Relaxed surfaces of TlZr3Tc2 (P-3m1)

Miller indices refer to the conventional cell with roughly a = 4.8 Å, c = 6.0 Å. A slab's termination, or an adsorbate's site, needn't be the most stable one. Unless it was free, the lattice is the bulk crystal's, which may come from another functional.

A (11-20) slab (8 Tc, 4 Tl and 12 Zr atoms), relaxed in r2SCAN:
24
Lattice="5.9072 0 0 0 8.2263 0 0 0 22.1242" pbc="T T F"
Tl 0 0 7.055
Zr 1.328 2.803 7.494
Zr 4.579 5.423 7.494
Zr 2.954 0 7.636
Tc 3.943 2.638 7.753
Tc 1.965 5.588 7.753
Zr 4.828 1.345 9.812
Tc 1.958 1.393 9.843
Tc 3.949 6.834 9.843
Zr 1.08 6.881 9.812
Tl 0 4.113 9.855
Zr 2.954 4.113 9.956
Zr 2.954 0 12.168
Tl 0 0 12.269
Tc 3.949 2.721 12.281
Zr 1.08 2.768 12.312
Tc 1.958 5.506 12.281
Zr 4.828 5.459 12.312
Tc 1.965 1.475 14.371
Tc 3.943 6.751 14.371
Zr 2.954 4.113 14.488
Zr 4.579 1.31 14.63
Zr 1.328 6.916 14.63
Tl 0 4.113 15.069

A (11-20) slab with F added as an adsorbate (1 F, 16 Tc, 8 Tl and 24 Zr atoms), relaxed in r2SCAN with the first 24 atoms held:
49
Lattice="5.9072 8.2263 0 -5.9072 8.2263 0 0 0 22.1242" pbc="T T F"
Tl 0 0 5.805
Tl 0 8.226 5.805
Zr 1.328 2.803 6.244
Zr -1.328 5.423 6.244
Zr 1.328 11.029 6.244
Zr -1.328 13.649 6.244
Zr -2.954 8.226 6.386
Zr 2.954 8.226 6.386
Tc -3.943 5.588 6.503
Tc 1.965 5.588 6.503
Tc -1.965 10.865 6.503
Tc 3.943 10.865 6.503
Tl 0 4.113 8.605
Tc -1.958 6.834 8.593
Tc 3.949 6.834 8.593
Zr -4.828 6.881 8.562
Zr 1.08 6.881 8.562
Tc -3.949 9.619 8.593
Zr -1.08 9.572 8.562
Tc 1.958 9.619 8.593
Zr 4.828 9.572 8.562
Tl 0 12.339 8.605
Zr -2.954 4.113 8.706
Zr 2.954 4.113 8.706
Zr 2.961 8.22 10.934
Tc -1.936 2.725 11.012
Zr 1.105 2.757 11.043
Tc 1.942 5.509 11.045
Zr -2.962 8.215 10.952
Tl 0 8.239 10.997
Tl 5.903 8.224 11.003
Tc -1.949 10.958 11.024
Tc 1.936 13.713 11.01
Zr -1.1 5.461 11.056
Zr 1.093 10.999 11.062
Zr -1.088 13.678 11.063
Tc -2.085 6.7 13.15
Tc 3.921 6.784 13.131
Tc -3.913 9.676 13.117
Tc 2.066 9.728 13.115
Zr 2.958 4.123 13.244
Zr 2.94 12.355 13.244
Zr -4.668 6.861 13.369
Zr 1.272 6.933 13.401
Zr -1.321 9.526 13.408
Zr 4.623 9.533 13.384
Tl 0.008 4.088 13.728
Tl -0.017 12.271 13.84
F -0.573 7.751 14.532

A (11-20) slab with F added as an adsorbate (1 F, 16 Tc, 8 Tl and 24 Zr atoms), relaxed in r2SCAN with the first 24 atoms held:
49
Lattice="5.9072 8.2263 0 -5.9072 8.2263 0 0 0 22.1242" pbc="T T F"
Tl 0 0 5.805
Tl 0 8.226 5.805
Zr 1.328 2.803 6.244
Zr -1.328 5.423 6.244
Zr 1.328 11.029 6.244
Zr -1.328 13.649 6.244
Zr -2.954 8.226 6.386
Zr 2.954 8.226 6.386
Tc -3.943 5.588 6.503
Tc 1.965 5.588 6.503
Tc -1.965 10.865 6.503
Tc 3.943 10.865 6.503
Tl 0 4.113 8.605
Tc -1.958 6.834 8.593
Tc 3.949 6.834 8.593
Zr -4.828 6.881 8.562
Zr 1.08 6.881 8.562
Tc -3.949 9.619 8.593
Zr -1.08 9.572 8.562
Tc 1.958 9.619 8.593
Zr 4.828 9.572 8.562
Tl 0 12.339 8.605
Zr -2.954 4.113 8.706
Zr 2.954 4.113 8.706
Zr -2.953 8.226 10.918
Tc -1.953 2.744 11.018
Zr 1.104 2.748 11.038
Tc -3.953 5.504 11.044
Zr -1.089 5.456 11.029
Tc 1.942 5.493 11.013
Tl 0 8.211 11.004
Zr 2.949 8.239 10.961
Tc -1.95 10.949 11.008
Zr 1.092 10.976 11.044
Zr -1.089 13.694 11.048
Tl 5.885 8.248 11.089
Tc -1.949 6.746 13.107
Tc 3.888 6.681 13.124
Tc 1.889 9.633 13.09
Tc -3.886 9.702 13.111
Zr -2.937 4.09 13.209
Zr -2.934 12.32 13.237
Zr -4.522 6.9 13.399
Zr 1.284 6.881 13.38
Zr -1.284 9.542 13.363
Tl 0.014 4.073 13.664
Zr 4.583 9.424 13.677
Tl 0.027 12.357 13.76
F 4.673 9.362 15.603
